Relaxed point defects in LaNb7O12 (P21/c)

Each is one defect in a periodic cell, named by the atoms that it adds and removes. Nearby atoms may have rearranged, and its site needn't be the most stable one. Unless it was free, the lattice is the bulk crystal's, which may come from another functional.

One interstitial Nb atom (La4Nb29O48, charge +3), loosely relaxed in r2SCAN:
81
Lattice="0 9.2258 0 -2.5684 0 10.017 10.7973 0 0.005" pbc="T T T"
O -0.013 4.594 0.062
O 4.553 2.274 0.182
Nb 9.032 3.333 0.341
Nb 4.382 5.863 0.319
La 3.493 0.162 0.546
O 9.201 7.02 0.564
O 7.514 2.047 0.758
Nb 7.52 5.688 0.944
Nb 1.436 3.363 1.156
O 1.041 7.01 1.244
O 5.794 4.606 1.38
O 5.758 9.22 1.428
Nb 10.392 8.61 1.548
O -0.422 2.362 1.807
Nb 4.075 3.496 1.859
Nb 10.271 5.694 1.901
O 3.977 7.112 1.881
O 8.6 9.162 2.039
O 2.624 2.071 2.202
O 8.581 4.44 2.241
Nb 2.492 5.752 2.352
Nb 6.989 1.134 2.674
O 6.943 6.717 2.798
O 0.848 9.196 2.855
O 0.89 4.504 2.992
O 5.506 2.493 3.15
O 9.94 7.047 3.207
Nb 5.448 8.097 3.169
Nb -0.879 3.426 3.459
O 3.734 4.624 3.57
O 3.727 9.192 3.625
O 8.29 2.332 3.786
Nb 8.113 8.06 3.867
Nb 2.039 1.08 4.12
O 1.961 6.702 4.224
La 6.062 4.747 4.477
O 0.513 2.425 4.567
Nb 5.13 1.229 4.72
Nb 0.452 8.048 4.665
O 4.989 6.876 4.837
O -1.273 -0.001 4.978
O 9.521 4.625 4.966
O 3.27 2.353 5.226
Nb 3.103 7.972 5.349
Nb 7.794 1.18 5.389
O 7.753 6.767 5.47
La 2.191 4.471 5.579
O 6.275 2.517 5.799
Nb 6.25 8.136 5.963
Nb 0.098 1.176 6.171
O -0.094 6.814 6.229
O 4.504 4.619 6.428
O 4.514 9.22 6.45
Nb -1.691 5.652 6.597
O -1.698 2.286 6.765
Nb 2.768 1.114 6.872
O 2.697 6.727 6.905
O 7.356 4.678 7.077
O 7.486 0.033 7.176
O 1.294 2.509 7.213
Nb 1.162 8.08 7.359
Nb 5.751 3.473 7.658
O -0.429 0.078 7.929
O -0.514 4.649 7.861
O 5.666 7.134 7.856
O 4.228 2.112 8.13
Nb 4.175 5.732 8.156
O 8.66 6.77 8.175
Nb -2.105 1.139 8.252
O 2.438 4.641 8.603
O 2.418 9.212 8.6
O 7.043 2.204 8.774
Nb 6.854 5.768 8.805
Nb 0.722 3.535 9.078
O 0.652 7.147 9.25
La 4.668 9.116 9.429
O -0.79 2.159 9.54
Nb -0.831 5.799 9.604
Nb 3.836 3.372 9.679
O 3.711 6.95 9.84
O -2.525 0.115 9.978

One interstitial Nb atom (La4Nb29O48, charge +5), loosely relaxed in r2SCAN:
81
Lattice="0 9.2258 0 -2.5684 0 10.017 10.7973 0 0.005" pbc="T T T"
O 10.75 4.706 0.11
O 4.508 2.264 0.166
Nb 9.028 3.39 0.334
Nb 4.377 5.831 0.31
La 3.472 0.129 0.553
O 9.106 6.921 0.577
O 7.539 2.046 0.75
Nb 7.397 5.651 0.903
Nb 1.4 3.415 1.13
O 1.123 6.937 1.263
O 5.759 4.537 1.425
O 5.719 9.214 1.432
Nb 10.34 0.366 1.651
O -0.443 2.254 1.794
Nb 4.03 3.459 1.848
Nb 10.299 6.098 1.894
O 3.993 7.078 1.89
O 8.535 9.111 2.038
O 8.871 4.582 2.13
O 2.545 2.068 2.186
Nb 2.559 5.73 2.375
Nb 6.91 1.14 2.645
O 0.677 4.608 2.794
O 6.913 6.692 2.817
O 0.898 9.094 2.866
O 5.442 2.473 3.153
Nb 5.429 8.089 3.174
O 9.861 6.959 3.438
O 3.69 4.574 3.605
O 3.713 9.179 3.632
O 8.243 2.417 3.672
Nb 9.845 3.485 3.677
Nb 8.066 8.07 3.875
Nb 2.072 1.09 4.126
O 1.951 6.678 4.253
O 0.515 2.468 4.47
La 5.99 4.755 4.474
Nb 5.105 1.235 4.739
Nb 0.453 8.052 4.681
O 9.519 0.054 4.923
O 4.961 6.883 4.854
O 9.47 4.623 5.021
O 3.26 2.365 5.244
Nb 7.772 1.2 5.363
Nb 3.091 7.971 5.365
O 7.756 6.812 5.491
La 2.212 4.505 5.676
O 6.269 2.539 5.783
Nb 6.223 8.149 5.969
Nb 0.09 1.185 6.158
O -0.131 6.848 6.235
O 4.499 4.622 6.44
O 4.496 0.005 6.464
O -1.71 2.288 6.74
Nb 9.05 5.782 6.723
Nb 2.751 1.122 6.881
O 2.674 6.732 6.929
O 7.452 0.073 7.143
O 7.351 4.713 7.093
O 1.267 2.529 7.188
Nb 1.157 8.103 7.369
Nb 5.758 3.481 7.656
O -0.435 0.102 7.908
O -0.544 4.674 7.854
O 5.623 7.151 7.862
O 4.245 2.107 8.117
Nb 8.68 1.141 8.235
Nb 4.152 5.723 8.168
O 8.634 6.862 8.245
O 2.403 0.005 8.606
O 2.414 4.606 8.58
O 7.08 2.258 8.791
Nb 6.804 5.796 8.816
Nb 0.681 3.527 9.061
O 0.67 7.15 9.258
La 4.668 9.095 9.4
O -0.859 2.188 9.531
Nb -0.814 5.815 9.617
Nb 3.818 3.345 9.671
O 3.668 6.958 9.839
O 8.231 0.027 9.95

One interstitial Nb atom (La4Nb29O48, charge -1), loosely relaxed in r2SCAN:
81
Lattice="0 9.2258 0 -2.5684 0 10.017 10.7973 0 0.005" pbc="T T T"
O 4.505 2.289 0.171
Nb 9.053 3.459 0.344
Nb 4.359 5.867 0.283
O 9.005 7.093 0.401
La 3.415 0.163 0.521
O 7.524 2.128 0.778
Nb 7.492 5.73 0.883
Nb 1.378 3.473 1.141
O 1.197 7.016 1.189
O 5.728 0.036 1.398
O 5.78 4.619 1.374
Nb 10.359 8.2 1.559
O -0.443 2.445 1.77
Nb 4.035 3.534 1.831
O 3.991 7.136 1.843
O 8.554 9.18 1.962
O 8.703 4.644 2.108
O 2.564 2.144 2.21
Nb 2.474 5.79 2.31
Nb 6.952 1.161 2.66
O 6.897 6.722 2.76
O 0.921 9.142 2.781
O 0.89 4.593 2.919
O 5.48 2.544 3.137
O 9.929 7.078 3.173
Nb 5.438 8.13 3.154
Nb 9.914 1.081 3.339
Nb 9.915 3.8 3.4
O 3.712 0.008 3.578
O 3.731 4.65 3.567
O 8.271 2.504 3.754
Nb 8.096 8.07 3.831
Nb 2.021 1.091 4.108
O 1.99 6.695 4.223
O 0.422 2.474 4.496
La 6.059 4.768 4.465
Nb 0.454 8.036 4.626
Nb 5.123 1.248 4.702
O 4.961 6.881 4.807
O 9.495 4.664 5.017
O 3.25 2.393 5.207
O 9.46 9.056 5.17
Nb 3.1 8.025 5.332
Nb 7.784 1.199 5.369
O 7.704 6.734 5.444
La 2.215 4.529 5.545
O 6.265 2.574 5.775
Nb 6.219 8.166 5.909
Nb 0.085 1.17 6.169
O -0.069 6.794 6.235
O 4.499 4.622 6.408
O 4.51 0.034 6.459
Nb 9.078 5.758 6.653
O -1.723 2.195 6.81
Nb 2.752 1.137 6.853
O 2.701 6.734 6.879
O 7.359 4.703 7.078
O 7.423 0.053 7.18
O 1.277 2.547 7.19
Nb 1.189 8.115 7.337
Nb 5.768 3.496 7.664
O -0.559 4.663 7.844
O 5.633 7.128 7.779
O -0.395 0.102 7.993
O 4.238 2.131 8.127
Nb 4.173 5.737 8.141
O 8.64 6.876 8.186
Nb 8.632 1.043 8.359
O 2.426 0.02 8.599
O 2.415 4.638 8.571
O 7.044 2.239 8.794
Nb 6.833 5.804 8.829
Nb 0.673 3.555 9.06
O 0.661 7.156 9.211
La 4.73 9.113 9.473
O -0.834 2.191 9.552
Nb -0.868 5.822 9.627
Nb 3.833 3.401 9.668
O 3.663 6.992 9.783
O -2.562 0.055 10.014
O 8.208 4.644 10.013

One interstitial Nb atom (La4Nb29O48, charge -3), loosely relaxed in r2SCAN:
81
Lattice="0 9.2258 0 -2.5684 0 10.017 10.7973 0 0.005" pbc="T T T"
O 10.784 4.712 0.015
O 4.486 2.164 0.208
Nb 9.039 3.427 0.347
Nb 4.511 5.703 0.271
O 8.947 6.997 0.442
La 3.806 9.117 0.539
O 7.548 2.066 0.763
Nb 7.46 5.645 0.921
Nb 0.802 0.872 1.212
Nb 1.371 3.641 1.166
O 1.34 7.194 1.178
O 5.929 9.16 1.416
Nb 10.259 7.997 1.609
O 5.817 4.549 1.687
O -0.358 2.425 1.775
Nb 4.023 3.45 1.841
O 4.142 7.008 1.857
O 8.626 9.101 2.099
O 2.422 2.146 2.231
O 8.761 4.531 2.158
Nb 2.531 5.806 2.339
Nb 7.059 1.109 2.676
O 6.991 6.684 2.818
O 0.858 4.643 2.947
O 0.801 9.136 2.946
O 5.468 2.409 3.119
Nb 5.492 8.066 3.194
O -0.832 6.977 3.307
O 3.689 9.195 3.335
Nb -0.871 3.639 3.488
O 3.71 4.601 3.579
O 8.331 2.425 3.784
Nb 8.151 8.035 3.876
Nb 2.075 1.079 4.168
O 2.034 6.714 4.243
La 6.019 4.655 4.361
O 0.45 2.429 4.502
Nb 5.041 1.151 4.715
Nb 0.484 8.008 4.689
O 5.005 6.768 4.8
O -1.263 4.628 5.015
O -1.269 9.204 5.026
O 3.269 2.44 5.24
Nb 3.243 8.059 5.299
Nb 7.76 1.162 5.351
O 7.8 6.761 5.502
La 2.231 4.564 5.625
O 6.245 2.512 5.77
Nb 6.211 8.116 5.913
Nb 0.127 1.144 6.166
O -0.029 6.772 6.257
O 4.522 4.605 6.425
O 4.592 0.007 6.681
Nb 9.073 5.699 6.702
O -1.713 2.171 6.761
Nb 2.808 1.131 6.863
O 2.781 6.754 6.86
O 7.44 0.034 7.109
O 7.377 4.655 7.082
O 1.262 2.463 7.253
Nb 1.253 8.085 7.335
Nb 5.754 3.464 7.674
O 5.657 7.097 7.807
O -0.529 4.646 7.873
O -0.366 0.058 7.971
O 4.228 2.14 8.163
Nb 4.159 5.71 8.18
O 8.659 6.854 8.205
Nb 8.662 1.015 8.291
O 2.378 4.569 8.335
O 2.541 9.194 8.574
O 7.034 2.194 8.79
Nb 6.829 5.763 8.844
Nb 0.707 3.508 9.105
O 0.804 7.082 9.196
La 4.901 9.098 9.358
O -1.003 2.203 9.572
Nb -0.783 5.863 9.629
Nb 3.731 3.401 9.734
O 3.694 6.992 9.805
O 7.953 9.073 9.825

One interstitial Nb atom (La4Nb29O48, charge +2, atomic moments summing to 0.9 μB), loosely relaxed in r2SCAN:
81
Lattice="0 9.2258 0 -2.5684 0 10.017 10.7973 0 0.005" pbc="T T T"
O 4.562 2.275 0.18
Nb 4.374 5.868 0.312
Nb 9.08 3.387 0.436
La 3.484 0.165 0.535
O 9.187 7.021 0.542
O 7.528 2.065 0.78
Nb 7.504 5.694 0.946
Nb 1.438 3.364 1.147
O 1.039 6.978 1.255
O 5.754 0.004 1.425
O 5.773 4.62 1.381
Nb -0.399 8.578 1.565
O -0.411 2.307 1.819
Nb 10.224 5.63 1.821
Nb 4.073 3.498 1.855
O 3.967 7.126 1.876
O 8.597 9.153 2.023
O 2.623 2.071 2.201
O 8.438 4.46 2.339
Nb 2.5 5.748 2.346
Nb 6.994 1.139 2.676
O 6.921 6.731 2.789
O 0.862 4.517 2.937
O 0.867 9.191 2.85
O 5.51 2.5 3.156
O 9.928 7.055 3.17
Nb 5.439 8.106 3.171
Nb 9.89 3.454 3.428
O 3.729 4.619 3.578
O 3.724 9.2 3.633
O 8.291 2.315 3.797
Nb 8.109 8.054 3.856
Nb 2.033 1.091 4.121
O 1.961 6.696 4.225
La 6.082 4.743 4.473
O 0.516 2.444 4.562
Nb 0.45 8.043 4.646
Nb 5.132 1.235 4.726
O 4.988 6.871 4.835
O -1.27 0 4.966
O -1.246 4.616 4.982
O 3.274 2.356 5.232
Nb 3.102 7.97 5.35
Nb 7.795 1.167 5.389
O 7.754 6.759 5.457
La 2.186 4.465 5.574
O 6.281 2.515 5.808
Nb 6.25 8.131 5.96
Nb 0.104 1.174 6.159
O -0.098 6.826 6.218
O 4.514 4.606 6.439
O 4.515 9.22 6.45
Nb -1.684 5.648 6.599
O -1.699 2.277 6.772
Nb 2.769 1.113 6.874
O 2.689 6.723 6.903
O 7.364 4.676 7.07
O 7.483 0.029 7.181
O 1.298 2.511 7.214
Nb 1.16 8.091 7.351
Nb 5.772 3.47 7.684
O 5.665 7.138 7.849
O -0.428 0.09 7.916
O -0.495 4.658 7.853
O 4.244 2.11 8.146
Nb 4.178 5.734 8.16
O 8.659 6.77 8.168
Nb 8.673 1.146 8.275
O 2.443 4.64 8.606
O 2.419 9.217 8.605
O 7.061 2.206 8.826
Nb 6.846 5.767 8.797
Nb 0.727 3.54 9.082
O 0.644 7.165 9.248
La 4.679 9.131 9.449
O -0.78 2.154 9.532
Nb -0.832 5.8 9.611
Nb 3.856 3.383 9.693
O 3.702 6.965 9.832
O -2.47 0.06 9.986
O -2.537 4.587 10.009

One interstitial Nb atom (La4Nb29O48, charge +4, atomic moments summing to 0.9 μB), loosely relaxed in r2SCAN:
81
Lattice="0 9.2258 0 -2.5684 0 10.017 10.7973 0 0.005" pbc="T T T"
O 10.741 4.683 0.138
O 4.505 2.268 0.16
Nb 9.019 3.38 0.324
Nb 4.377 5.843 0.306
La 3.472 0.13 0.556
O 9.096 6.942 0.574
O 7.524 2.049 0.743
Nb 7.422 5.663 0.904
Nb 1.415 3.41 1.13
O 1.107 6.929 1.281
O 5.759 4.553 1.404
O 5.722 9.222 1.431
Nb 10.349 0.335 1.647
O -0.435 2.227 1.772
Nb 4.038 3.473 1.842
Nb 10.266 6.011 1.94
O 3.99 7.092 1.883
O 8.529 9.11 2.028
O 8.762 4.517 2.143
O 2.564 2.065 2.18
Nb 2.537 5.738 2.362
Nb 6.926 1.153 2.653
O 0.759 4.56 2.846
O 6.911 6.694 2.822
O 0.908 9.095 2.871
O 5.455 2.488 3.15
Nb 5.428 8.095 3.172
O 9.859 6.973 3.437
Nb 9.856 3.554 3.647
O 3.71 4.585 3.597
O 3.715 9.19 3.634
O 8.284 2.376 3.692
Nb 8.069 8.071 3.872
Nb 2.06 1.1 4.126
O 1.95 6.679 4.255
O 0.5 2.45 4.48
La 6 4.761 4.463
Nb 5.109 1.244 4.734
Nb 0.45 8.05 4.681
O 9.52 0.043 4.929
O 4.964 6.885 4.85
O 9.46 4.627 5.042
O 3.263 2.369 5.24
Nb 7.782 1.205 5.357
Nb 3.094 7.974 5.36
O 7.749 6.809 5.49
La 2.216 4.502 5.64
O 6.277 2.545 5.778
Nb 6.226 8.156 5.964
Nb 0.089 1.194 6.152
O -0.131 6.847 6.24
O 4.501 4.626 6.435
O 4.498 0.01 6.457
O -1.708 2.288 6.741
Nb 9.044 5.785 6.733
Nb 2.756 1.13 6.88
O 2.672 6.736 6.921
O 7.466 0.065 7.142
O 7.354 4.716 7.103
O 1.27 2.534 7.19
Nb 1.154 8.1 7.369
Nb 5.761 3.481 7.65
O -0.437 0.101 7.904
O -0.562 4.679 7.865
O 5.624 7.152 7.858
O 4.241 2.116 8.11
Nb 8.681 1.141 8.234
Nb 4.144 5.732 8.158
O 8.625 6.874 8.25
O 2.405 0.005 8.603
O 2.41 4.618 8.58
O 7.066 2.236 8.782
Nb 6.803 5.805 8.834
Nb 0.677 3.539 9.061
O 0.655 7.156 9.26
La 4.661 9.087 9.419
O -0.851 2.187 9.525
Nb -0.834 5.827 9.636
Nb 3.808 3.347 9.662
O 3.664 6.959 9.83
O -2.525 0.014 9.945

One interstitial O atom (La4Nb28O49, charge +2, atomic moments summing to 1.8 μB), loosely relaxed in r2SCAN:
81
Lattice="0 9.2258 0 -2.5684 0 10.017 10.7973 0 0.005" pbc="T T T"
O 0.146 9.222 0.043
O 4.436 2.394 0.168
Nb 4.392 5.82 0.292
Nb 9.105 3.444 0.386
La 3.479 0.173 0.482
O 9.032 7.074 0.461
O 2.581 4.537 0.607
O 7.575 2.091 0.771
Nb 7.544 5.686 0.937
O 1.176 6.835 1.157
O 5.767 0.024 1.403
O 5.797 4.597 1.397
Nb 1.253 3.229 1.455
Nb -0.361 8.106 1.584
O -0.459 2.396 1.848
O 3.941 7.05 1.86
Nb 4.102 3.548 1.954
O 8.662 9.128 2.04
O 8.761 4.557 2.149
O 2.637 2.037 2.208
Nb 2.458 5.672 2.445
Nb 7.067 1.126 2.649
O 6.928 6.707 2.805
O 0.807 9.134 2.835
O 5.509 2.513 3.101
O 0.833 4.517 3.083
Nb 5.453 8.109 3.142
O 9.958 7.023 3.175
Nb 9.844 3.607 3.541
O 3.716 9.204 3.613
O 3.794 4.634 3.681
O 8.303 2.384 3.775
Nb 8.149 8.064 3.804
Nb 1.974 1.055 4.101
O 1.994 6.686 4.195
O 0.425 2.423 4.56
La 6.168 4.811 4.555
Nb 0.432 8.022 4.617
Nb 5.137 1.254 4.676
O 4.988 6.898 4.82
O 9.253 4.659 4.963
O -1.277 9.202 5.011
O 3.237 2.343 5.196
Nb 3.109 7.984 5.325
Nb 7.804 1.179 5.401
O 7.702 6.796 5.443
La 2.26 4.482 5.616
O 6.283 2.529 5.787
Nb 6.244 8.175 5.944
Nb 0.077 1.137 6.175
O -0.086 6.812 6.222
O 4.508 0.017 6.403
O 4.542 4.604 6.453
Nb 9.041 5.766 6.619
O -1.69 2.17 6.848
Nb 2.793 1.104 6.858
O 2.724 6.721 6.889
O 7.354 4.71 7.093
O 7.444 0.072 7.195
O 1.301 2.5 7.219
Nb 1.196 8.083 7.341
O -0.488 4.603 7.638
Nb 5.797 3.464 7.688
O 5.644 7.139 7.833
O -0.359 0.115 7.989
O 4.26 2.11 8.134
Nb 4.209 5.729 8.168
O 8.589 6.987 8.188
Nb -2.144 1.063 8.426
O 2.473 4.596 8.529
O 2.459 9.221 8.593
O 7.065 2.197 8.825
Nb 0.699 3.59 8.857
Nb 6.871 5.794 8.867
O 0.641 7.17 9.247
Nb -0.919 5.885 9.301
La 4.77 9.082 9.502
O -0.845 2.286 9.608
Nb 3.872 3.366 9.694
O 3.618 6.919 9.851
O -2.495 4.604 9.996

One interstitial O atom (La4Nb28O49, charge +4), loosely relaxed in r2SCAN:
81
Lattice="0 9.2258 0 -2.5684 0 10.017 10.7973 0 0.005" pbc="T T T"
O 0.145 0.036 0.072
O 4.411 2.421 0.147
Nb 9.12 3.415 0.386
O 9.051 7.074 0.447
La 3.481 0.204 0.496
O 2.849 4.579 0.453
Nb 4.504 5.903 0.48
O 7.586 2.106 0.789
Nb 7.589 5.679 0.952
O 1.161 6.881 1.119
O 5.77 0.047 1.408
Nb 1.313 3.363 1.386
O 5.876 4.595 1.486
Nb -0.397 8.158 1.619
O -0.347 2.453 1.843
O 3.93 7.169 1.859
Nb 4.134 3.592 1.956
O 8.658 9.148 2.043
O 8.829 4.55 2.136
O 2.607 2.13 2.208
Nb 2.424 5.716 2.379
Nb 7.054 1.142 2.656
O 6.934 6.73 2.783
O 0.799 9.143 2.846
O 0.863 4.517 3.045
O 5.501 2.519 3.121
Nb 5.452 8.131 3.146
O 9.954 7.023 3.171
O 3.708 0 3.612
Nb 9.852 3.588 3.571
O 3.743 4.649 3.663
O 8.31 2.399 3.771
Nb 8.145 8.052 3.807
Nb 1.97 1.063 4.101
O 1.981 6.689 4.168
O 0.441 2.44 4.59
La 6.154 4.807 4.562
Nb 0.428 8.005 4.625
Nb 5.127 1.258 4.686
O 4.972 6.887 4.795
O 9.344 4.669 4.972
O -1.284 9.193 5.027
O 3.228 2.33 5.211
Nb 3.099 7.968 5.311
Nb 7.798 1.178 5.398
O 7.685 6.778 5.431
La 2.232 4.495 5.534
O 6.278 2.516 5.804
Nb 6.215 8.146 5.924
Nb 0.059 1.097 6.178
O -0.096 6.794 6.234
O 4.502 9.221 6.405
O 4.509 4.579 6.475
Nb 9.02 5.782 6.644
Nb 2.815 1.07 6.863
O -1.691 2.126 6.871
O 2.719 6.685 6.876
O 7.345 4.699 7.083
O 7.381 0.047 7.184
O 1.341 2.494 7.217
Nb 1.202 8.034 7.354
O -0.519 4.567 7.648
Nb 5.786 3.446 7.691
O 5.609 7.1 7.816
O -0.337 0.101 8.019
O 4.254 2.095 8.157
Nb 4.178 5.704 8.161
O 8.588 7.112 8.196
Nb 8.592 0.938 8.393
O 2.441 9.199 8.606
Nb 0.563 3.394 8.739
O 2.351 4.613 8.725
O 7.082 2.183 8.819
Nb 6.88 5.818 8.839
O 0.666 6.947 9.208
Nb -1.055 5.919 9.299
La 4.773 9.092 9.505
O -0.819 2.268 9.572
Nb 3.854 3.363 9.705
O 3.649 6.918 9.876
O -2.483 4.59 9.964

One interstitial O atom (La4Nb28O49, charge -2), loosely relaxed in r2SCAN:
81
Lattice="0 9.2258 0 -2.5684 0 10.017 10.7973 0 0.005" pbc="T T T"
O 0.022 4.609 0.011
O 4.553 2.284 0.193
Nb 4.389 5.844 0.34
O 1.15 9.223 0.304
Nb 9.117 3.419 0.402
La 3.477 0.123 0.529
O 9.101 6.952 0.541
O 7.577 2.106 0.814
Nb 7.566 5.673 0.952
Nb 1.391 3.438 1.181
O 1.125 6.904 1.26
O 5.81 4.594 1.419
Nb -0.34 8.328 1.399
O 5.838 0.014 1.462
O -0.407 2.39 1.844
Nb 4.065 3.501 1.862
O 3.995 7.109 1.895
O 8.666 9.168 2.119
O 2.596 2.108 2.215
O 8.765 4.546 2.197
Nb 2.458 5.736 2.341
Nb 7.076 1.139 2.71
O 6.955 6.703 2.824
O 0.747 9.217 2.888
O 0.895 4.512 2.971
O 9.996 7.19 3.057
O 5.554 2.521 3.165
Nb 5.488 8.122 3.174
Nb -0.85 3.517 3.427
O 3.741 4.616 3.605
O 3.738 9.221 3.613
O 8.354 2.406 3.838
Nb 8.188 8.07 3.81
Nb 1.997 1.075 4.101
O 1.97 6.691 4.229
La 6.076 4.751 4.504
O 0.495 2.465 4.588
Nb 0.445 8.058 4.58
Nb 5.164 1.23 4.714
O 5.007 6.863 4.828
O -1.263 4.607 5.021
O -1.261 9.222 5.018
O 3.267 2.353 5.218
Nb 3.108 7.986 5.331
Nb 7.832 1.16 5.467
La 2.198 4.465 5.544
O 7.78 6.753 5.456
O 6.304 2.526 5.813
Nb 6.277 8.14 5.948
Nb 0.086 1.147 6.235
O -0.084 6.812 6.205
O 4.53 4.602 6.442
O 4.534 9.221 6.43
Nb -1.675 5.698 6.613
Nb 2.784 1.093 6.872
O 2.717 6.695 6.88
O -1.721 2.029 6.985
O 7.374 4.707 7.071
O 7.527 -0.001 7.156
O 1.318 2.513 7.22
Nb 1.197 8.078 7.334
Nb 5.814 3.477 7.7
O -0.49 4.672 7.846
O 5.673 7.109 7.832
O -0.395 0.048 7.923
O 4.275 2.109 8.149
Nb 4.205 5.715 8.185
O 8.679 6.824 8.202
Nb -2.181 0.89 8.644
O 2.46 4.623 8.626
O 2.435 9.201 8.584
O 7.146 2.312 8.781
Nb 6.879 5.777 8.865
Nb 0.706 3.543 9.093
O 0.696 7.111 9.23
O -0.834 2.271 9.5
La 4.799 9.089 9.518
Nb -0.842 5.796 9.643
Nb 3.881 3.372 9.705
O 7.128 9.224 9.743
O 3.717 6.932 9.854

One interstitial O atom (La4Nb28O49, charge -4), loosely relaxed in r2SCAN:
81
Lattice="0 9.2258 0 -2.5684 0 10.017 10.7973 0 0.005" pbc="T T T"
O 4.522 2.289 0.189
Nb 4.293 5.882 0.265
Nb 9.113 3.331 0.414
O 7.666 1.669 0.482
O 9.096 7.039 0.474
La 3.473 0.148 0.629
Nb 7.56 5.646 0.99
Nb 1.363 3.449 1.184
O 1.13 6.998 1.22
O 5.748 0.011 1.421
O 5.576 4.845 1.417
O 7.433 3.646 1.517
Nb 10.35 8.222 1.63
Nb 4.024 3.547 1.837
O 3.95 7.136 1.848
O -0.414 2.378 1.857
O 8.669 9.193 2.121
O 2.578 2.119 2.199
O 9.235 4.861 2.181
Nb 2.433 5.776 2.326
Nb 7.023 1.154 2.61
O 6.995 6.74 2.766
O 0.819 9.187 2.83
O 0.972 4.501 3.02
O 5.463 2.488 3.131
O 9.958 7.121 3.231
Nb 5.458 8.108 3.158
O 3.675 0.003 3.341
Nb -0.865 3.604 3.394
O 3.714 4.645 3.585
O 8.297 2.472 3.789
Nb 8.123 8.102 3.846
Nb 2.03 1.097 4.087
O 1.985 6.72 4.237
La 5.977 4.649 4.468
O 0.506 2.478 4.555
Nb 0.478 8.087 4.632
Nb 5.027 1.159 4.713
O 4.994 6.793 4.791
O -1.28 0.044 4.99
O -1.242 4.599 5.051
O 3.255 2.432 5.202
Nb 3.206 8.059 5.301
Nb 7.755 1.195 5.362
La 2.158 4.524 5.52
O 7.784 6.786 5.459
O 6.217 2.528 5.782
Nb 6.211 8.132 5.908
Nb 0.104 1.192 6.153
O -0.093 6.835 6.213
O 4.474 4.6 6.443
Nb 9.066 5.693 6.607
O 4.563 9.219 6.682
Nb 2.77 1.139 6.83
O -1.728 2.187 6.813
O 2.732 6.744 6.898
O 7.453 0.033 7.148
O 7.362 4.665 7.074
O 1.279 2.539 7.22
Nb 1.19 8.123 7.322
Nb 5.742 3.458 7.702
O 5.667 7.053 7.795
O -0.421 0.086 7.914
O -0.521 4.673 7.853
O 4.192 2.145 8.118
Nb 4.173 5.684 8.217
O 8.608 6.788 8.196
Nb 8.642 1.041 8.38
O 2.404 0.011 8.599
O 2.424 4.607 8.645
O 7.059 2.206 8.75
Nb 6.83 5.722 8.875
Nb 0.662 3.549 9.091
O 0.587 7.206 9.212
La 4.745 9.026 9.276
O -0.817 2.157 9.567
Nb -0.902 5.798 9.638
Nb 3.854 3.323 9.774
O 3.692 6.916 9.857
O -2.553 0.015 10.013
O -2.556 4.549 9.99

One interstitial O atom (La4Nb28O49, charge +3, atomic moments summing to 0.9 μB), loosely relaxed in r2SCAN:
81
Lattice="0 9.2258 0 -2.5684 0 10.017 10.7973 0 0.005" pbc="T T T"
O 0.021 4.611 0.039
O 4.411 2.309 0.106
O 3.011 4.315 0.188
Nb 9.068 3.427 0.403
Nb 4.393 5.893 0.365
La 3.452 0.159 0.525
O 9.02 7.073 0.475
O 7.531 2.109 0.786
Nb 7.539 5.687 0.945
Nb 1.311 3.487 1.297
O 1.191 7.05 1.252
O 5.775 0.049 1.426
O 5.78 4.612 1.411
Nb 10.326 8.209 1.649
O -0.371 2.484 1.867
Nb 4.085 3.533 1.916
O 3.991 7.149 1.886
O 8.636 9.201 2.075
O 2.591 2.156 2.188
O 8.736 4.571 2.198
Nb 2.461 5.794 2.389
Nb 7.043 1.168 2.668
O 6.941 6.732 2.807
O 0.762 9.189 2.837
O 0.878 4.571 3.013
O 5.48 2.544 3.127
O 9.932 7.024 3.176
Nb 5.467 8.129 3.151
Nb 9.888 3.575 3.482
O 3.749 4.648 3.601
O 3.724 9.224 3.589
O 8.312 2.434 3.808
Nb 8.142 8.062 3.832
Nb 1.984 1.069 4.055
O 1.964 6.696 4.222
O 0.46 2.414 4.513
La 6.097 4.782 4.545
Nb 0.431 8.016 4.613
Nb 5.135 1.253 4.694
O 4.99 6.883 4.809
O -1.281 9.215 5.002
O -1.209 4.574 5.113
O 3.257 2.333 5.158
Nb 3.108 7.977 5.311
Nb 7.808 1.196 5.417
La 2.237 4.512 5.516
O 7.767 6.763 5.476
O 6.278 2.522 5.807
Nb 6.245 8.143 5.944
Nb 0.071 1.101 6.123
O -0.099 6.829 6.245
O 4.502 4.599 6.45
O 4.53 9.216 6.404
Nb 9.08 5.706 6.621
Nb 2.838 1.072 6.816
O -1.658 2.159 6.879
O 2.717 6.722 6.878
O 1.391 2.57 6.999
O 7.337 4.712 7.083
O 7.443 0.022 7.183
Nb 1.2 8.084 7.332
Nb 5.774 3.475 7.696
O 5.629 7.11 7.831
O -0.618 4.633 7.948
O -0.326 0.168 7.994
O 4.245 2.098 8.131
Nb 4.16 5.71 8.168
O -2.08 6.793 8.281
Nb 8.588 1.007 8.438
O 2.453 0.004 8.573
Nb 0.56 3.108 8.617
O 2.378 4.597 8.655
O 7.041 2.199 8.832
Nb 6.846 5.792 8.864
O 0.676 7.096 9.221
La 4.743 9.098 9.493
O -0.949 2.196 9.625
Nb 3.815 3.371 9.672
Nb -0.891 5.874 9.713
O 3.627 6.934 9.863
O -2.533 9.17 10.01
